Relaxed structures from a DFT study of these cases:
- W (Im-3m)
- pseudomorphic W on Mg(0001)

They can include metastable forms and reference structures, such as a clean host or a free molecule. Learned potentials proposed many of the starting structures, and made any amorphous part.

Whole layers (Mg8W, net moment 0.6 μB), relaxed in r2SCAN+rVV10 with the first 2 atoms held:
9
Lattice="3.1768 0 0 1.5884 2.7512 0 0 0 40" pbc="T T F"
Mg 0 0 2
Mg 3.177 1.834 4.57
Mg 0 0 7.128
Mg 3.177 1.834 9.68
Mg 0 0 12.233
Mg 3.177 1.834 14.782
Mg 0 0 17.347
Mg 3.177 1.834 19.97
W 0 0 22.183

Whole layers (Mg8W, net moment 0.7 μB), relaxed in r2SCAN+rVV10 with the first 2 atoms held:
9
Lattice="3.1768 0 0 1.5884 2.7512 0 0 0 40" pbc="T T F"
Mg 0 0 2
Mg 3.177 1.834 4.57
Mg 1.588 2.751 7.128
Mg 3.177 1.833 9.681
Mg 1.588 2.75 12.234
Mg 3.177 1.832 14.782
Mg 1.588 2.748 17.339
Mg 3.177 1.831 19.993
W 1.588 0.914 22.223

Whole layers (Mg8W), relaxed in PBEsol with the first 2 atoms held:
9
Lattice="3.1762 0 0 1.5881 2.7507 0 0 0 39.9924" pbc="T T F"
Mg 0 0 2
Mg 3.176 1.834 4.569
Mg 0 0 7.138
Mg 3.176 1.834 9.701
Mg 0 0 12.268
Mg 3.176 1.834 14.827
Mg 0 0 17.405
Mg 3.176 1.834 20.052
W 0 0 22.233

Whole layers (Mg8W), relaxed in rev-vdW-DF2 with the first 2 atoms held:
9
Lattice="3.1893 0 0 1.5946 2.762 0 0 0 40.1572" pbc="T T F"
Mg 0 0 2.008
Mg 3.189 1.841 4.588
Mg 0 0 7.166
Mg 3.189 1.841 9.738
Mg 0 0 12.314
Mg 3.189 1.841 14.881
Mg 0 0 17.469
Mg 3.189 1.841 20.117
W 0 0 22.308

Whole layers (Mg8W), relaxed in RPBE with the first 2 atoms held:
9
Lattice="3.2301 0 0 1.6151 2.7973 0 0 0 40.6712" pbc="T T F"
Mg 0 0 2.034
Mg 3.23 1.865 4.647
Mg 0 0 7.259
Mg 3.23 1.865 9.866
Mg 0 0 12.475
Mg 3.23 1.865 15.075
Mg 0 0 17.695
Mg 3.23 1.865 20.387
W 0 0 22.6

Whole layers (Mg8W2), relaxed in r2SCAN+rVV10 with the first 2 atoms held:
10
Lattice="3.1768 0 0 1.5884 2.7512 0 0 0 40" pbc="T T F"
Mg 0 0 2
Mg 3.177 1.834 4.57
Mg 3.177 0.004 7.133
Mg 3.177 1.842 9.69
Mg 3.177 0.011 12.252
Mg 3.177 1.846 14.805
Mg 3.177 0.01 17.363
Mg 3.177 1.838 19.934
W 0 0 22.364
W 1.588 0.917 24.044

Whole layers (Mg8W2), relaxed in r2SCAN+rVV10 with the first 2 atoms held:
10
Lattice="3.1768 0 0 1.5884 2.7512 0 0 0 40" pbc="T T F"
Mg 0 0 2
Mg 3.177 1.834 4.57
Mg 0 0 7.132
Mg 3.177 1.834 9.689
Mg 0 0 12.251
Mg 3.177 1.834 14.804
Mg 0 0 17.359
Mg 3.177 1.834 19.927
W 0 0 22.375
W 3.177 1.834 24.049

Whole layers (Mg8W2), relaxed in PBEsol with the first 2 atoms held:
10
Lattice="3.1762 0 0 1.5881 2.7507 0 0 0 39.9924" pbc="T T F"
Mg 0 0 2
Mg 3.176 1.834 4.569
Mg 1.588 2.75 7.136
Mg 3.176 1.833 9.696
Mg 1.588 2.749 12.263
Mg 3.176 1.832 14.818
Mg 1.588 2.749 17.382
Mg 3.176 1.832 19.962
W 1.588 2.749 22.375
W 1.588 0.915 24.046

Whole layers (Mg8W2), relaxed in rev-vdW-DF2 with the first 2 atoms held:
10
Lattice="3.1893 0 0 1.5946 2.762 0 0 0 40.1572" pbc="T T F"
Mg 0 0 2.008
Mg 3.189 1.841 4.588
Mg 1.595 2.76 7.168
Mg 3.189 1.838 9.74
Mg 1.595 2.756 12.318
Mg 3.189 1.834 14.884
Mg 1.595 2.753 17.458
Mg 3.189 1.831 20.044
W 1.595 2.751 22.468
W 1.595 0.909 24.148

Whole layers (Mg8W2), relaxed in RPBE with the first 2 atoms held:
10
Lattice="3.2301 0 0 1.6151 2.7973 0 0 0 40.6712" pbc="T T F"
Mg 0 0 2.034
Mg 3.23 1.865 4.647
Mg 0 0 7.259
Mg 3.23 1.865 9.863
Mg 1.615 2.797 12.473
Mg 3.23 1.864 15.072
Mg 1.615 2.796 17.678
Mg 3.23 1.864 20.298
W 1.615 2.796 22.77
W 1.615 0.931 24.451

Whole layers (Mg8W3), relaxed in r2SCAN+rVV10 with the first 2 atoms held:
11
Lattice="3.1768 0 0 1.5884 2.7512 0 0 0 40" pbc="T T F"
Mg 0 0 2
Mg 3.177 1.834 4.57
Mg 1.588 2.75 7.13
Mg 3.177 1.832 9.683
Mg 1.588 2.748 12.238
Mg 3.177 1.83 14.788
Mg 1.588 2.746 17.347
Mg 3.177 1.828 19.933
W 1.588 2.745 22.189
W 1.588 0.911 24.172
W 3.177 1.828 26.011

Whole layers (Mg8W3), relaxed in r2SCAN+rVV10 with the first 2 atoms held:
11
Lattice="3.1768 0 0 1.5884 2.7512 0 0 0 40" pbc="T T F"
Mg 0 0 2
Mg 3.177 1.834 4.57
Mg 0 0 7.13
Mg 3.177 1.835 9.682
Mg 3.177 0.001 12.238
Mg 3.177 1.836 14.788
Mg 3.177 0.002 17.344
Mg 3.177 1.837 19.915
W 3.177 0.003 22.175
W 1.588 0.92 24.11
W 3.177 0.003 25.898

Whole layers (Mg8W3), relaxed in PBEsol with the first 2 atoms held:
11
Lattice="3.1762 0 0 1.5881 2.7507 0 0 0 39.9924" pbc="T T F"
Mg 0 0 2
Mg 3.176 1.834 4.569
Mg 3.176 0.001 7.132
Mg 3.176 1.835 9.686
Mg 3.176 0.002 12.244
Mg 3.176 1.837 14.793
Mg 3.176 0.004 17.352
Mg 3.176 1.84 19.942
W 3.176 0.007 22.188
W 1.588 0.924 24.153
W 3.176 1.841 25.979

Whole layers (Mg8W3), relaxed in rev-vdW-DF2 with the first 2 atoms held:
11
Lattice="3.1893 0 0 1.5946 2.762 0 0 0 40.1572" pbc="T T F"
Mg 0 0 2.008
Mg 3.189 1.841 4.588
Mg 1.595 2.761 7.165
Mg 3.189 1.84 9.732
Mg 1.595 2.76 12.303
Mg 3.189 1.839 14.862
Mg 1.595 2.759 17.434
Mg 3.189 1.837 20.029
W 1.595 2.757 22.282
W 1.595 0.916 24.262
W 3.189 1.837 26.099

Whole layers (Mg8W3), relaxed in RPBE with the first 2 atoms held:
11
Lattice="3.2301 0 0 1.6151 2.7973 0 0 0 40.6712" pbc="T T F"
Mg 0 0 2.034
Mg 3.23 1.865 4.647
Mg 1.615 2.797 7.256
Mg 3.229 1.864 9.855
Mg 1.614 2.796 12.458
Mg 3.229 1.863 15.052
Mg 1.614 2.795 17.656
Mg 3.228 1.862 20.291
W 1.613 2.795 22.578
W 1.613 0.93 24.576
W 3.228 1.862 26.42

Whole layers (Mg8W, net moment 0.5 μB), relaxed in r2SCAN+rVV10 with the first 2 atoms held:
9
Lattice="3.1768 0 0 1.5884 2.7512 0 0 0 40" pbc="T T F"
Mg 0 0 2
Mg 3.177 1.834 4.57
Mg 0 0 7.128
Mg 3.177 1.834 9.684
Mg 0 0 12.236
Mg 3.177 1.834 14.792
Mg 0 0 17.386
W 3.177 1.834 19.648
Mg 0 0 21.872

Whole layers (Mg8W, net moment 0.5 μB), relaxed in r2SCAN+rVV10 with the first 2 atoms held:
9
Lattice="3.1768 0 0 1.5884 2.7512 0 0 0 40" pbc="T T F"
Mg 0 0 2
Mg 3.177 1.834 4.57
Mg 1.588 2.75 7.129
Mg 3.177 1.833 9.686
Mg 0 0 12.239
Mg 3.177 1.835 14.796
Mg 3.177 0.003 17.394
W 3.177 1.838 19.65
Mg 1.588 0.921 21.869

Whole layers (Mg8W), relaxed in PBEsol with the first 2 atoms held:
9
Lattice="3.1762 0 0 1.5881 2.7507 0 0 0 39.9924" pbc="T T F"
Mg 0 0 2
Mg 3.176 1.834 4.569
Mg 1.588 2.75 7.131
Mg 3.176 1.833 9.69
Mg 1.588 2.75 12.245
Mg 3.176 1.833 14.803
Mg 1.588 2.75 17.401
W 3.176 1.833 19.633
Mg 1.588 0.916 21.855

Whole layers (Mg8W), relaxed in rev-vdW-DF2 with the first 2 atoms held:
9
Lattice="3.1893 0 0 1.5946 2.762 0 0 0 40.1572" pbc="T T F"
Mg 0 0 2.008
Mg 3.189 1.841 4.588
Mg 0 0 7.163
Mg 3.189 1.841 9.733
Mg 0 0 12.298
Mg 3.189 1.842 14.865
Mg 3.189 0.001 17.466
W 3.189 1.842 19.707
Mg 1.595 0.921 21.943

Whole layers (Mg8W), relaxed in RPBE with the first 2 atoms held:
9
Lattice="3.2301 0 0 1.6151 2.7973 0 0 0 40.6712" pbc="T T F"
Mg 0 0 2.034
Mg 3.23 1.865 4.647
Mg 0 0 7.253
Mg 3.23 1.865 9.855
Mg 0 0 12.453
Mg 3.23 1.865 15.052
Mg 0 0 17.693
W 3.23 1.865 19.965
Mg 1.615 0.933 22.224
